Relaxed structures: Ga2STe2

In Ga2STe2, every Ga atom was replaced by Al or In. Each began in the structure of Ga2STe2, and the atoms and the lattice relaxed within its symmetry.

Ga2STe2 (Imm2), relaxed in PBEsol (GPAW):
{"group": "Imm2", "cell": {"a": 4.108, "b": 11.92, "c": 5.715}, "sites": [["Ga", "4d", 0, 0.1509, 0.9998], ["S", "2a", 0, 0, 0.238], ["Te", "4d", 0, 0.3498, 0.2027]]}

Ga2STe2 (Imm2), relaxed in HISS (our DFT code):
{"group": "Imm2", "cell": {"a": 4.119, "b": 11.94, "c": 5.857}, "sites": [["Ga", "4d", 0, 0.1511, 0.9981], ["S", "2a", 0, 0, 0.2172], ["Te", "4d", 0, 0.3436, 0.2148]]}

Al2STe2 (Imm2), relaxed in HISS (our DFT code):
{"group": "Imm2", "cell": {"a": 4.133, "b": 11.995, "c": 5.908}, "sites": [["Al", "4d", 0, 0.1499, 0.002], ["S", "2a", 0, 0, 0.7918], ["Te", "4d", 0, 0.3406, 0.7806]]}

In2STe2 (Imm2), relaxed in PBEsol (GPAW):
{"group": "Imm2", "cell": {"a": 4.339, "b": 12.571, "c": 5.815}, "sites": [["In", "4d", 0, 0.1511, 0.0024], ["S", "2a", 0, 0, 0.2608], ["Te", "4d", 0, 0.3568, 0.1887]]}

In2STe2 (Imm2), relaxed in HISS (our DFT code):
{"group": "Imm2", "cell": {"a": 4.373, "b": 12.683, "c": 6.048}, "sites": [["In", "4d", 0, 0.1517, 0.0006], ["S", "2a", 0, 0, 0.7641], ["Te", "4d", 0, 0.3494, 0.7959]]}

Al2STe2 (Imm2), held on the lattice of Ga2STe2, relaxed in r2SCAN (our DFT code):
{"group": "Imm2", "cell": {"a": 4.139, "b": 12.016, "c": 5.881}, "sites": [["Al", "4d", 0, 0.1494, 0.0011], ["S", "2a", 0, 0, 0.7859], ["Te", "4d", 0, 0.3422, 0.7845]]}

Al2STe2 (Imm2), held on the lattice of Ga2STe2, relaxed in PBEsol (GPAW):
{"group": "Imm2", "cell": {"a": 4.108, "b": 11.92, "c": 5.716}, "sites": [["Al", "4d", 0, 0.1486, 0.0006], ["S", "2a", 0, 0, 0.231], ["Te", "4d", 0, 0.3471, 0.2054]]}

Al2STe2 (Imm2), held on the lattice of Ga2STe2, relaxed in HSE06 (our DFT code):
{"group": "Imm2", "cell": {"a": 4.144, "b": 12.008, "c": 5.934}, "sites": [["Al", "4d", 0, 0.15, 0.9981], ["S", "2a", 0, 0, 0.2096], ["Te", "4d", 0, 0.3413, 0.2186]]}

Al2STe2 (Imm2), held on the lattice of Ga2STe2, relaxed in HISS (our DFT code):
{"group": "Imm2", "cell": {"a": 4.119, "b": 11.941, "c": 5.858}, "sites": [["Al", "4d", 0, 0.1496, 0.9984], ["S", "2a", 0, 0, 0.2126], ["Te", "4d", 0, 0.3418, 0.2168]]}
